Relaxed surfaces of BaCu2O4 (Cmmm)

Miller indices refer to the conventional cell with roughly a = 7.3 Å, b = 5.3 Å, c = 5.7 Å. A slab's termination, or an adsorbate's site, needn't be the most stable one. Unless it was free, the lattice is the bulk crystal's, which may come from another functional.

A (201) slab (4 Ba, 8 Cu and 16 O atoms), relaxed in r2SCAN+U:
28
Lattice="5.3531 0 0 -2.6765 6.778 0 0 0 26.1435" pbc="T T F"
O 1.342 0.42 8.166
O 4.011 0.42 8.166
Cu 0 1.535 8.644
Cu 2.677 1.58 8.56
Ba 0 5.008 8.692
O 1.339 2.707 9.077
O 4.014 2.707 9.077
O -1.33 5.389 11.02
O 1.33 5.389 11.02
Ba 2.677 3.069 11.534
Cu 2.677 6.504 11.536
Cu 0 6.437 11.683
O 1.332 0.77 12.2
O 4.021 0.77 12.2
O -1.344 3.539 13.944
O 1.344 3.539 13.944
Cu 0 4.65 14.461
Ba 0 1.24 14.61
Cu 2.677 4.584 14.608
O -1.33 5.698 15.124
O 1.33 5.698 15.124
O 1.337 1.602 17.067
O 4.016 1.602 17.067
Cu 2.677 2.774 17.499
Ba 0 6.079 17.452
Cu 0 2.73 17.583
O -1.334 3.889 17.977
O 1.334 3.889 17.977
